Relaxed structures from a DFT study of the aqueous oxidation of the Si-Si bond of Si(SiH3)F2-SiH3 (a cluster model of silicon) by Cl2; 3 further explicit waters

They can include metastable forms and fragments. Learned potentials proposed many of the starting structures.

The reactants' complex (2 Cl, 2 F, 12 H, 3 O and 3 Si atoms, singlet), relaxed in B3LYP-D4 in a continuum of water:
22
pbc="F F F"
F -0.967 -0.56 -1.235
Si 0.633 -0.429 -1.561
F 0.596 -0.682 -3.186
Si 1.832 -2.287 -0.745
Si 1.365 1.787 -1.275
Cl -1.784 -3.604 2.679
Cl -0.745 -1.951 1.985
O -1.285 1.862 1.905
O -3.03 1.017 -0.03
O 0.496 0.025 1.105
H 2.855 -2.642 -1.764
H 2.511 -1.981 0.535
H 0.911 -3.438 -0.569
H 1.727 2.374 -2.593
H 0.289 2.605 -0.663
H 2.565 1.797 -0.403
H -3.745 0.46 0.312
H -1.012 2.766 1.688
H -2.431 0.402 -0.49
H 1.306 0.093 1.635
H -0.105 0.751 1.431
H -1.981 1.635 1.24

The products' complex (2 Cl, 2 F, 12 H, 3 O and 3 Si atoms, singlet), relaxed in B3LYP-D4 in a continuum of water:
22
pbc="F F F"
F 0.199 3.399 0.035
Si -0.165 1.822 -0.032
F 1.171 1.146 0.567
Si -2.036 1.415 1.308
Si -0.809 0.657 -2.93
Cl -0.923 -1.604 -0.134
Cl 3.302 -1.868 1.691
O 1.942 -1.666 -0.917
O 0.461 -1.704 2.48
O -0.266 1.47 -1.596
H -3.136 0.87 0.482
H -2.459 2.713 1.896
H -1.672 0.483 2.4
H -2.209 0.225 -2.724
H 0.068 -0.505 -3.189
H -0.737 1.602 -4.068
H 2.177 -0.827 -1.36
H 2.467 -1.718 -0.027
H 1.469 -1.737 2.256
H 0.282 -0.874 2.966
H -0.066 -1.666 1.597
H 0.94 -1.636 -0.698

An intermediate (2 Cl, 2 F, 12 H, 3 O and 3 Si atoms, singlet), relaxed in B3LYP-D4 in a continuum of water:
22
pbc="F F F"
F 1.072 2.605 -0.199
Si 0.071 1.171 -0.041
F -0.879 -0.353 0.063
Si -1.483 2.102 -1.547
Si -0.014 1.465 2.295
Cl -1.254 -1.702 -2.124
Cl -1.551 -2.744 -3.858
O 1.36 0.219 -0.669
O 1.95 -2.115 0.005
O -0.128 -2.592 1.335
H -2.783 1.38 -1.622
H -1.782 3.516 -1.183
H -0.911 2.128 -2.925
H -0.628 0.327 3.035
H -0.803 2.685 2.631
H 1.355 1.673 2.849
H 2.154 0.74 -0.868
H 1.986 -2.695 -0.777
H 1.718 -1.137 -0.318
H 1.135 -2.412 0.593
H -0.576 -1.77 1.033
H -0.008 -2.491 2.293
